Relaxed crystal structures

ScVWO7 (R3m), relaxed in r2SCAN:
{"group": "R3m", "cell": {"a": 5.759, "c": 21.609}, "sites": [["Sc", "3a", 0, 0, 0], ["V", "3a", 0, 0, 0.4082], ["W", "3a", 0, 0, 0.5776], ["O", "3a", 0, 0, 0.4934], ["O", "9b", 0.1746, 0.8254, 0.0502], ["O", "9b", 0.8322, 0.1678, 0.9387]]}

ScVWO7 (P31c), relaxed in r2SCAN:
{"group": "P31c", "cell": {"a": 5.6, "c": 14.397}, "sites": [["Sc", "2a", 0, 0, 0], ["V", "2b", "1/3", "2/3", 0.1124], ["W", "2b", "1/3", "2/3", 0.3667], ["O", "2b", "1/3", "2/3", 0.2403], ["O", "6c", 0.1052, 0.3505, 0.0752], ["O", "6c", 0.3361, 0.2403, 0.9081]]}

ScTaMoO7 (P31c), relaxed in r2SCAN:
{"group": "P31c", "cell": {"a": 5.688, "c": 14.799}, "sites": [["Sc", "2a", 0, 0, 0], ["Ta", "2b", "1/3", "2/3", 0.1139], ["Mo", "2b", "1/3", "2/3", 0.3699], ["O", "2b", "1/3", "2/3", 0.2453], ["O", "6c", 0.083, 0.3348, 0.0715], ["O", "6c", 0.3414, 0.2367, 0.9083]]}
